Crystal record: BaGaAlSe4 (P4/nbm)

This crystal was derived from BaGaAlS4 (P4/nbm; itself a constructed crystal) by replacing S by Se.

How was it computed?
Structure relaxed by r2SCAN in our DFT code. Also run on that structure: the hybrid HSE06 (VASP). Relaxed separately: PBEsol (our DFT code) and the machine-learned potential PET-OMat-S.

Computing times, on virtual CPUs of a shared AMD EPYC server
Method | k-points | One run
r2SCAN (our DFT code) | 3×3×4 | 70 s on 1 CPU
PBEsol (our DFT code) | 3×3×4 | 44 s on 1 CPU
rMS-RPBEl (VASP) | 3×3×4 | not given
HSE06 (VASP) | 2×2×2 | not given
DD-r2SCANH (our DFT code) | 2×2×2 | 54 s on 2 CPUs
PET-OMat-S | n/a | under 1 s on 1 CPU
One run is the wall time to compute the 14-atom cell from scratch, at fixed geometry with those k-points, plus any analysis of its bands, orbitals and charges, which differs between methods. One run of DD-r2SCANH (our DFT code) leaves out the run for its permittivity.

Where are the atoms?
The crystal is tetragonal (P4/nbm). Its primitive cell in extended XYZ format, in Å:
14
Lattice="8.115 0 0 0 8.115 0 0 0 6.2306" pbc="T T T"
Al 4.058 0 0
Al 0 4.058 0
Se 6.812 5.36 1.541
Se 5.36 6.812 4.69
Se 2.755 6.812 1.541
Se 1.303 5.36 4.69
Se 1.303 2.755 1.541
Se 2.755 1.303 4.69
Se 5.36 1.303 1.541
Se 6.812 2.755 4.69
Ga 4.058 0 3.115
Ga 0 4.058 3.115
Ba 0 0 0
Ba 4.058 4.058 0

Ba has 8 Se at 3.41 Å; Al has 4 Se at 2.40 Å; Ga has 4 Se at 2.42 Å.

What does the calculation predict?
Band gap (eV): r2SCAN gives 2.39, HSE06 gives 2.91, PBEsol gives 1.78
Formation energy (eV/atom): r2SCAN gives −1.403, PBEsol gives −1.185, PET-OMat-S gives −1.198
Volume per atom (Å³): r2SCAN gives 29.31, PBEsol gives 27.99, PET-OMat-S gives 30.26
Mean static permittivity: r2SCAN gives 8.7, PBEsol gives 9.6
Bulk modulus (GPa): PBEsol gives 30, PET-OMat-S gives 26
Harmonic-mean electron mass (m_e): r2SCAN gives 0.337, PBEsol gives 0.310

In r2SCAN the gap is indirect; the valence edge is mainly Se p; the conduction edge is mainly Ga s and Se p.

What is known of its stability?
At 0 K, r2SCAN finds no imaginary vibration at the zone centre.